Relaxed structures: Pm-3m RuAl(110) on P63/mmc Er(0001)

6 cells of RuAl(110) on 7 of Er(0001), with [001] along [1-100]; the film is strained by +3.8% and −1.2% in the plane and −0.9% along its normal. The learned potential PET-MAD placed the film on the substrate, for up to three pairs of terminations. DFT then relaxed up to 6 Å on each side of the interface, with the rest of the substrate held and the rest of the film rigid, and the same atoms of each slab alone.

The interface (36 Al, 35 Er and 36 Ru atoms), relaxed in r2SCAN+rVV10:
107
Lattice="0 6.1808 0 -12.4897 -3.0904 0 0 0 38.4" pbc="T T F"
Er -10.705 -2.074 7.01
Er -8.921 1.017 7.01
Er -5.352 1.017 7.01
Er -1.784 1.017 7.01
Er -7.136 4.107 7.01
Er -3.568 4.107 7.01
Er 0 4.107 7.01
Er -8.921 -1.033 9.783
Er -5.352 -1.033 9.783
Er -10.705 2.058 9.783
Er -7.136 2.058 9.783
Er -3.568 2.058 9.783
Er 0.001 2.057 9.783
Er -1.784 5.148 9.783
Er -10.705 -2.06 12.671
Er -8.921 1.03 12.671
Er -5.353 1.03 12.671
Er -1.784 1.03 12.671
Er -7.137 4.12 12.671
Er -3.568 4.121 12.671
Er 0 4.12 12.671
Er -7.118 2.089 15.426
Er -3.565 2.091 15.372
Er -0.012 2.091 15.428
Er -1.772 5.182 15.45
Er -8.936 -0.992 15.456
Er -5.354 -1 15.451
Er -10.682 2.099 15.453
Er -5.236 1.031 18.306
Er -1.897 1.03 18.304
Er -10.881 -2.07 18.438
Er -8.742 1.021 18.436
Er -3.567 4.093 18.441
Er -12.385 1.01 18.45
Er -7.238 4.101 18.451
Ru -3.568 -0.485 20.626
Ru -3.57 2.49 20.602
Ru -11.882 -0.56 20.658
Ru -7.757 -0.514 20.665
Ru -7.746 2.532 20.657
Ru -11.868 2.576 20.664
Al -5.616 4.099 20.94
Al -1.52 4.098 20.939
Al -9.745 -2.088 21.043
Al -9.881 0.999 21.042
Al -5.699 0.997 21.073
Al -1.439 0.997 21.072
Al -11.891 -2.086 22.895
Al -11.904 1.003 22.88
Al -7.736 1.003 22.895
Al -3.569 1.003 22.881
Al -7.723 4.095 22.88
Al -3.569 4.095 22.853
Ru -5.646 -0.561 22.958
Ru -9.815 -0.543 22.983
Ru -9.812 2.547 22.982
Ru -5.644 2.566 22.955
Ru -1.494 2.566 22.954
Ru -1.492 5.619 22.957
Al -9.81 -2.088 25.047
Ru -11.899 -0.544 24.99
Ru -7.727 -0.541 24.99
Ru -3.568 -0.54 24.983
Al -9.817 1.002 25.047
Al -5.649 1.003 25.028
Al -1.488 1.004 25.027
Ru -11.9 2.549 24.989
Ru -7.727 2.547 24.988
Ru -3.569 2.545 24.98
Al -5.645 4.093 25.041
Al -1.492 4.092 25.041
Al -11.896 -2.088 27.083
Ru -9.813 -0.543 27.096
Ru -5.65 -0.543 27.096
Al -11.896 1.002 27.083
Al -7.733 1.002 27.083
Al -3.57 1.002 27.083
Ru -9.813 2.548 27.096
Ru -5.65 2.548 27.096
Ru -1.487 2.548 27.096
Al -7.733 4.092 27.083
Al -3.57 4.092 27.083
Ru -1.487 5.638 27.096
Ru -11.895 -0.543 29.142
Ru -7.732 -0.543 29.142
Ru -3.569 -0.543 29.142
Ru -11.895 2.547 29.142
Ru -7.732 2.547 29.142
Ru -3.569 2.547 29.142
Al -9.813 -2.088 29.184
Al -9.813 1.002 29.184
Al -5.65 1.002 29.184
Al -1.487 1.002 29.184
Al -5.65 4.092 29.184
Al -1.487 4.092 29.184
Al -11.895 -2.087 31.184
Ru -9.814 -0.541 31.226
Ru -5.65 -0.541 31.226
Al -11.895 1.004 31.184
Al -7.732 1.004 31.184
Al -3.568 1.004 31.184
Ru -9.814 2.549 31.226
Ru -5.65 2.549 31.226
Ru -1.487 2.549 31.226
Al -7.732 4.094 31.184
Al -3.568 4.094 31.184
Ru -1.487 5.639 31.226

The strained slab of Pm-3m RuAl(110) alone (36 Al and 36 Ru atoms), relaxed in r2SCAN+rVV10:
72
Lattice="0 6.1808 0 -12.4897 -3.0904 0 0 0 24" pbc="T T F"
Al -9.814 -2.089 6.847
Ru -11.896 -0.543 6.803
Ru -7.733 -0.544 6.803
Ru -3.569 -0.543 6.803
Al -9.814 1.002 6.848
Al -5.651 1.002 6.847
Al -1.488 1.002 6.847
Ru -11.896 2.547 6.803
Ru -7.733 2.547 6.803
Ru -3.57 2.547 6.803
Al -5.651 4.093 6.848
Al -1.488 4.092 6.848
Al -11.896 -2.089 8.859
Ru -9.815 -0.543 8.904
Ru -5.652 -0.543 8.905
Al -11.897 1.002 8.859
Al -7.733 1.002 8.859
Al -3.57 1.002 8.859
Ru -9.815 2.547 8.905
Ru -5.652 2.547 8.905
Ru -1.488 2.547 8.905
Al -7.733 4.092 8.86
Al -3.57 4.092 8.859
Ru -1.489 5.637 8.905
Ru -11.897 -0.544 10.948
Ru -7.733 -0.543 10.948
Ru -3.57 -0.543 10.948
Ru -11.897 2.547 10.948
Ru -7.733 2.547 10.948
Ru -3.57 2.547 10.948
Al -9.815 -2.088 10.965
Al -9.815 1.002 10.965
Al -5.652 1.002 10.965
Al -1.489 1.002 10.965
Al -5.652 4.092 10.965
Al -1.489 4.092 10.965
Al -11.898 -2.089 13.031
Ru -9.815 -0.543 13.044
Ru -5.652 -0.543 13.044
Al -11.898 1.002 13.031
Al -7.735 1.002 13.031
Al -3.572 1.002 13.031
Ru -9.815 2.547 13.044
Ru -5.652 2.547 13.044
Ru -1.489 2.547 13.044
Al -7.735 4.092 13.031
Al -3.572 4.092 13.031
Ru -1.489 5.637 13.044
Al -9.816 -2.089 15.132
Ru -11.898 -0.544 15.09
Ru -7.734 -0.544 15.09
Ru -3.571 -0.544 15.09
Al -9.816 1.001 15.132
Al -5.652 1.001 15.132
Al -1.489 1.001 15.132
Ru -11.898 2.547 15.09
Ru -7.734 2.547 15.09
Ru -3.571 2.547 15.09
Al -5.652 4.092 15.132
Al -1.489 4.092 15.132
Al -11.897 -2.087 17.132
Al -11.897 1.003 17.132
Al -7.734 1.003 17.132
Al -3.571 1.003 17.132
Al -7.734 4.093 17.132
Al -3.571 4.093 17.132
Ru -9.816 -0.542 17.174
Ru -5.653 -0.542 17.174
Ru -9.816 2.548 17.174
Ru -5.653 2.548 17.174
Ru -1.489 2.548 17.174
Ru -1.489 5.639 17.174
